Relaxed structures from a DFT study of H2 adsorbed on Mo(321) precovered with 16.2 Si per nm²

They can include metastable forms and reference structures, such as a clean host or a free molecule. Learned potentials proposed many of the starting structures, and made any amorphous part.

A slab (H2Mo66Si18), relaxed in rev-vdW-DF2 with the first 30 atoms held:
86
Lattice="9.9571 0 0 -1.9914 11.1768 0 0 0 27.5" pbc="T T F"
Mo 0 0 6
Mo 7.966 1.863 6
Mo 5.974 3.726 6
Mo 3.983 5.588 6
Mo 1.991 7.451 6
Mo 0 9.314 6
Mo 2.987 0.532 6.841
Mo 0.996 2.395 6.841
Mo 8.961 4.258 6.841
Mo 6.97 6.121 6.841
Mo 4.978 7.983 6.841
Mo 2.987 9.846 6.841
Mo 5.974 1.065 7.683
Mo 3.983 2.927 7.683
Mo 1.991 4.79 7.683
Mo 0 6.653 7.683
Mo 7.966 8.516 7.683
Mo 5.974 10.379 7.683
Mo 8.961 1.597 8.525
Mo 6.97 3.46 8.525
Mo 4.978 5.322 8.525
Mo 2.987 7.185 8.525
Mo 0.996 9.048 8.525
Mo -0.996 10.911 8.525
Mo 3.983 0.266 9.366
Mo 1.991 2.129 9.366
Mo 0 3.992 9.366
Mo 7.966 5.854 9.366
Mo 5.974 7.717 9.366
Mo 3.983 9.58 9.366
Mo 6.976 0.799 10.188
Mo 4.977 2.658 10.173
Mo 2.983 4.522 10.191
Mo 1.002 6.392 10.226
Mo -0.992 8.247 10.211
Mo 6.974 10.12 10.207
Mo 8.001 3.179 11.037
Mo 6.025 5.044 11.034
Mo 4.001 6.917 11.033
Mo 2.021 8.769 11.048
Mo 0.047 1.315 11.07
Mo 0.022 10.636 11.058
Mo 3.004 1.825 11.912
Mo 1.005 3.716 11.892
Mo -0.965 5.563 11.92
Mo 6.998 7.437 11.868
Mo 5 9.302 11.873
Mo 3.023 11.163 11.875
Mo 3.993 4.247 12.634
Mo 7.988 0.527 12.695
Mo 5.974 2.4 12.656
Mo 0.01 7.969 12.732
Mo 7.948 9.817 12.744
Mo 2 6.086 12.771
Mo 4.995 6.611 13.442
Mo 8.99 2.923 13.533
Mo 1.071 10.354 13.519
Mo 7.016 4.769 13.591
Mo 3.049 8.484 13.598
Mo 1.018 1.026 13.736
Mo 2.071 3.47 14.348
Mo 4.018 10.974 14.339
Mo 4.038 1.619 14.43
Mo 7.987 7.24 14.363
Mo 5.959 8.948 14.448
Mo -0.006 5.274 14.57
Si 4.966 4.036 14.934
Si 8.897 0.167 15
Si 6.854 2.07 15.01
Si 1.079 7.638 14.971
Si -0.802 9.787 15.06
Si 3.721 7.046 15.676
Si 6.029 6.248 15.765
Si 0.271 2.61 15.862
Si 1.928 10.564 15.918
Si 8.182 3.669 16.07
Si 2.201 5.236 16.16
Si 2.288 1.302 16.322
Si 3.972 9.301 16.335
Si 8.291 6.019 16.646
Si 7.771 8.63 16.557
Si 3.57 3.3 16.74
Si 6.075 10.292 16.958
Si 0.593 6.648 17.098
H 6.025 1.096 18.566
H 5.406 1.481 18.757

A slab (H2Mo66Si18), relaxed in rev-vdW-DF2 with the first 30 atoms held:
86
Lattice="9.9571 0 0 -1.9914 11.1768 0 0 0 27.5" pbc="T T F"
Mo 0 0 6
Mo 7.966 1.863 6
Mo 5.974 3.726 6
Mo 3.983 5.588 6
Mo 1.991 7.451 6
Mo 0 9.314 6
Mo 2.987 0.532 6.841
Mo 0.996 2.395 6.841
Mo 8.961 4.258 6.841
Mo 6.97 6.121 6.841
Mo 4.978 7.983 6.841
Mo 2.987 9.846 6.841
Mo 5.974 1.065 7.683
Mo 3.983 2.927 7.683
Mo 1.991 4.79 7.683
Mo 0 6.653 7.683
Mo 7.966 8.516 7.683
Mo 5.974 10.379 7.683
Mo 8.961 1.597 8.525
Mo 6.97 3.46 8.525
Mo 4.978 5.322 8.525
Mo 2.987 7.185 8.525
Mo 0.996 9.048 8.525
Mo -0.996 10.911 8.525
Mo 3.983 0.266 9.366
Mo 1.991 2.129 9.366
Mo 0 3.992 9.366
Mo 7.966 5.854 9.366
Mo 5.974 7.717 9.366
Mo 3.983 9.58 9.366
Mo 6.976 0.799 10.188
Mo 4.977 2.658 10.173
Mo 2.983 4.522 10.191
Mo 1.002 6.392 10.227
Mo -0.992 8.247 10.211
Mo 6.974 10.12 10.207
Mo 8.001 3.179 11.037
Mo 6.025 5.044 11.034
Mo 4.001 6.917 11.033
Mo 2.021 8.769 11.048
Mo 0.047 1.315 11.071
Mo 0.022 10.636 11.058
Mo 3.004 1.825 11.912
Mo 1.005 3.716 11.892
Mo -0.965 5.563 11.92
Mo 6.998 7.437 11.868
Mo 5 9.302 11.873
Mo 3.024 11.163 11.875
Mo 3.993 4.247 12.635
Mo 7.989 0.527 12.695
Mo 5.974 2.4 12.657
Mo 0.01 7.969 12.733
Mo 7.948 9.817 12.744
Mo 2 6.086 12.771
Mo 4.995 6.611 13.442
Mo 8.991 2.924 13.533
Mo 1.072 10.354 13.519
Mo 7.016 4.77 13.591
Mo 3.05 8.484 13.598
Mo 1.018 1.026 13.736
Mo 2.071 3.47 14.348
Mo 4.018 10.974 14.339
Mo 4.038 1.619 14.43
Mo 7.987 7.24 14.364
Mo 5.959 8.948 14.449
Mo -0.006 5.274 14.571
Si 4.967 4.036 14.934
Si 8.897 0.166 15
Si 6.856 2.07 15.01
Si 1.08 7.639 14.971
Si -0.801 9.787 15.06
Si 3.721 7.046 15.676
Si 6.029 6.247 15.765
Si 0.27 2.611 15.862
Si 1.929 10.564 15.918
Si 8.182 3.67 16.069
Si 2.202 5.237 16.159
Si 2.288 1.302 16.321
Si 3.973 9.302 16.336
Si 8.291 6.02 16.647
Si 7.771 8.63 16.557
Si 3.57 3.3 16.74
Si 6.076 10.292 16.959
Si 0.593 6.648 17.098
H 6.073 1.136 18.593
H 5.482 1.574 18.755

A slab (H2Mo66Si18), relaxed in rev-vdW-DF2 with the first 30 atoms held:
86
Lattice="9.9571 0 0 -1.9914 11.1768 0 0 0 27.5" pbc="T T F"
Mo 0 0 6
Mo 7.966 1.863 6
Mo 5.974 3.726 6
Mo 3.983 5.588 6
Mo 1.991 7.451 6
Mo 0 9.314 6
Mo 2.987 0.532 6.841
Mo 0.996 2.395 6.841
Mo 8.961 4.258 6.841
Mo 6.97 6.121 6.841
Mo 4.978 7.983 6.841
Mo 2.987 9.846 6.841
Mo 5.974 1.065 7.683
Mo 3.983 2.927 7.683
Mo 1.991 4.79 7.683
Mo 0 6.653 7.683
Mo 7.966 8.516 7.683
Mo 5.974 10.379 7.683
Mo 8.961 1.597 8.525
Mo 6.97 3.46 8.525
Mo 4.978 5.322 8.525
Mo 2.987 7.185 8.525
Mo 0.996 9.048 8.525
Mo -0.996 10.911 8.525
Mo 3.983 0.266 9.366
Mo 1.991 2.129 9.366
Mo 0 3.992 9.366
Mo 7.966 5.854 9.366
Mo 5.974 7.717 9.366
Mo 3.983 9.58 9.366
Mo 6.976 0.799 10.188
Mo 4.977 2.658 10.173
Mo 2.983 4.522 10.191
Mo 1.001 6.392 10.227
Mo -0.992 8.247 10.211
Mo 6.974 10.12 10.207
Mo 8.001 3.179 11.037
Mo 6.025 5.044 11.034
Mo 4 6.917 11.032
Mo 2.021 8.769 11.047
Mo 0.047 1.315 11.071
Mo 0.022 10.636 11.058
Mo 3.004 1.825 11.912
Mo 1.006 3.716 11.893
Mo -0.965 5.563 11.92
Mo 6.998 7.437 11.868
Mo 4.999 9.302 11.873
Mo 3.023 11.163 11.874
Mo 3.993 4.247 12.634
Mo 7.988 0.527 12.695
Mo 5.974 2.4 12.657
Mo 0.009 7.969 12.733
Mo 7.947 9.817 12.744
Mo 2 6.086 12.771
Mo 4.995 6.611 13.441
Mo 8.991 2.924 13.533
Mo 1.071 10.354 13.517
Mo 7.016 4.769 13.592
Mo 3.048 8.485 13.596
Mo 1.018 1.026 13.736
Mo 2.073 3.47 14.35
Mo 4.018 10.973 14.34
Mo 4.039 1.618 14.429
Mo 7.987 7.241 14.364
Mo 5.957 8.948 14.449
Mo -0.004 5.273 14.572
Si 4.965 4.037 14.933
Si 8.898 0.164 15.001
Si 6.857 2.07 15.009
Si 1.08 7.637 14.971
Si -0.801 9.787 15.06
Si 3.719 7.046 15.673
Si 6.029 6.248 15.762
Si 0.27 2.613 15.863
Si 1.926 10.562 15.915
Si 8.181 3.673 16.069
Si 2.205 5.233 16.164
Si 2.288 1.304 16.32
Si 3.97 9.301 16.337
Si 8.291 6.024 16.649
Si 7.766 8.634 16.558
Si 3.578 3.296 16.745
Si 6.069 10.299 16.962
Si 0.596 6.647 17.098
H 4.82 6.359 18.943
H 4.428 6.545 19.558

A slab (H2Mo66Si18), relaxed in rev-vdW-DF2 with the first 30 atoms held:
86
Lattice="9.9571 0 0 -1.9914 11.1768 0 0 0 27.5" pbc="T T F"
Mo 0 0 6
Mo 7.966 1.863 6
Mo 5.974 3.726 6
Mo 3.983 5.588 6
Mo 1.991 7.451 6
Mo 0 9.314 6
Mo 2.987 0.532 6.841
Mo 0.996 2.395 6.841
Mo 8.961 4.258 6.841
Mo 6.97 6.121 6.841
Mo 4.978 7.983 6.841
Mo 2.987 9.846 6.841
Mo 5.974 1.065 7.683
Mo 3.983 2.927 7.683
Mo 1.991 4.79 7.683
Mo 0 6.653 7.683
Mo 7.966 8.516 7.683
Mo 5.974 10.379 7.683
Mo 8.961 1.597 8.525
Mo 6.97 3.46 8.525
Mo 4.978 5.322 8.525
Mo 2.987 7.185 8.525
Mo 0.996 9.048 8.525
Mo -0.996 10.911 8.525
Mo 3.983 0.266 9.366
Mo 1.991 2.129 9.366
Mo 0 3.992 9.366
Mo 7.966 5.854 9.366
Mo 5.974 7.717 9.366
Mo 3.983 9.58 9.366
Mo 6.976 0.799 10.188
Mo 4.977 2.658 10.173
Mo 2.983 4.522 10.191
Mo 1.002 6.392 10.227
Mo -0.992 8.247 10.211
Mo 6.974 10.12 10.207
Mo 8.001 3.179 11.037
Mo 6.025 5.044 11.034
Mo 4.001 6.917 11.033
Mo 2.021 8.769 11.048
Mo 0.047 1.315 11.07
Mo 0.022 10.636 11.058
Mo 3.004 1.825 11.912
Mo 1.005 3.716 11.892
Mo -0.965 5.563 11.92
Mo 6.999 7.437 11.868
Mo 5 9.302 11.873
Mo 3.024 11.163 11.875
Mo 3.993 4.247 12.635
Mo 7.989 0.527 12.694
Mo 5.974 2.4 12.657
Mo 0.01 7.969 12.732
Mo 7.948 9.817 12.744
Mo 2 6.086 12.771
Mo 4.995 6.611 13.442
Mo 8.991 2.924 13.533
Mo 1.072 10.354 13.519
Mo 7.016 4.769 13.591
Mo 3.05 8.485 13.598
Mo 1.018 1.026 13.736
Mo 2.071 3.47 14.348
Mo 4.018 10.974 14.339
Mo 4.038 1.619 14.43
Mo 7.987 7.24 14.363
Mo 5.959 8.948 14.448
Mo -0.006 5.274 14.571
Si 4.966 4.036 14.934
Si 8.897 0.166 15
Si 6.855 2.07 15.01
Si 1.08 7.639 14.971
Si -0.801 9.787 15.06
Si 3.721 7.046 15.675
Si 6.029 6.247 15.765
Si 0.271 2.611 15.862
Si 1.93 10.564 15.918
Si 8.183 3.67 16.069
Si 2.201 5.237 16.159
Si 2.288 1.301 16.321
Si 3.973 9.301 16.335
Si 8.291 6.021 16.647
Si 7.772 8.63 16.558
Si 3.569 3.3 16.739
Si 6.076 10.291 16.959
Si 0.593 6.648 17.098
H 6.033 1.114 18.571
H 5.442 1.546 18.749

A slab (H2Mo66Si18), relaxed in rev-vdW-DF2 with the first 30 atoms held:
86
Lattice="9.9571 0 0 -1.9914 11.1768 0 0 0 27.5" pbc="T T F"
Mo 0 0 6
Mo 7.966 1.863 6
Mo 5.974 3.726 6
Mo 3.983 5.588 6
Mo 1.991 7.451 6
Mo 0 9.314 6
Mo 2.987 0.532 6.841
Mo 0.996 2.395 6.841
Mo 8.961 4.258 6.841
Mo 6.97 6.121 6.841
Mo 4.978 7.983 6.841
Mo 2.987 9.846 6.841
Mo 5.974 1.065 7.683
Mo 3.983 2.927 7.683
Mo 1.991 4.79 7.683
Mo 0 6.653 7.683
Mo 7.966 8.516 7.683
Mo 5.974 10.379 7.683
Mo 8.961 1.597 8.525
Mo 6.97 3.46 8.525
Mo 4.978 5.322 8.525
Mo 2.987 7.185 8.525
Mo 0.996 9.048 8.525
Mo -0.996 10.911 8.525
Mo 3.983 0.266 9.366
Mo 1.991 2.129 9.366
Mo 0 3.992 9.366
Mo 7.966 5.854 9.366
Mo 5.974 7.717 9.366
Mo 3.983 9.58 9.366
Mo 6.976 0.799 10.188
Mo 4.977 2.658 10.173
Mo 2.983 4.522 10.191
Mo 1.001 6.392 10.227
Mo -0.992 8.247 10.211
Mo 6.974 10.12 10.207
Mo 8.001 3.179 11.037
Mo 6.025 5.044 11.034
Mo 4.001 6.917 11.032
Mo 2.021 8.769 11.047
Mo 0.047 1.315 11.071
Mo 0.022 10.636 11.058
Mo 3.004 1.825 11.912
Mo 1.006 3.716 11.893
Mo -0.965 5.563 11.92
Mo 6.998 7.437 11.868
Mo 4.999 9.302 11.873
Mo 3.023 11.163 11.875
Mo 3.993 4.247 12.634
Mo 7.988 0.527 12.695
Mo 5.974 2.4 12.657
Mo 0.009 7.969 12.733
Mo 7.947 9.817 12.744
Mo 2 6.086 12.771
Mo 4.995 6.611 13.441
Mo 8.991 2.923 13.533
Mo 1.07 10.354 13.517
Mo 7.016 4.77 13.592
Mo 3.048 8.485 13.597
Mo 1.018 1.026 13.736
Mo 2.073 3.47 14.349
Mo 4.017 10.973 14.34
Mo 4.039 1.618 14.429
Mo 7.987 7.24 14.364
Mo 5.957 8.948 14.449
Mo -0.004 5.273 14.573
Si 4.965 4.037 14.933
Si 8.898 0.164 15
Si 6.857 2.07 15.009
Si 1.08 7.637 14.971
Si -0.801 9.786 15.061
Si 3.719 7.045 15.673
Si 6.029 6.249 15.764
Si 0.27 2.612 15.862
Si 1.925 10.562 15.915
Si 8.182 3.672 16.069
Si 2.205 5.232 16.164
Si 2.289 1.305 16.321
Si 3.969 9.3 16.337
Si 8.291 6.024 16.649
Si 7.764 8.634 16.557
Si 3.579 3.296 16.746
Si 6.067 10.3 16.961
Si 0.596 6.646 17.098
H 4.655 6.292 19.018
H 4.214 6.517 19.585
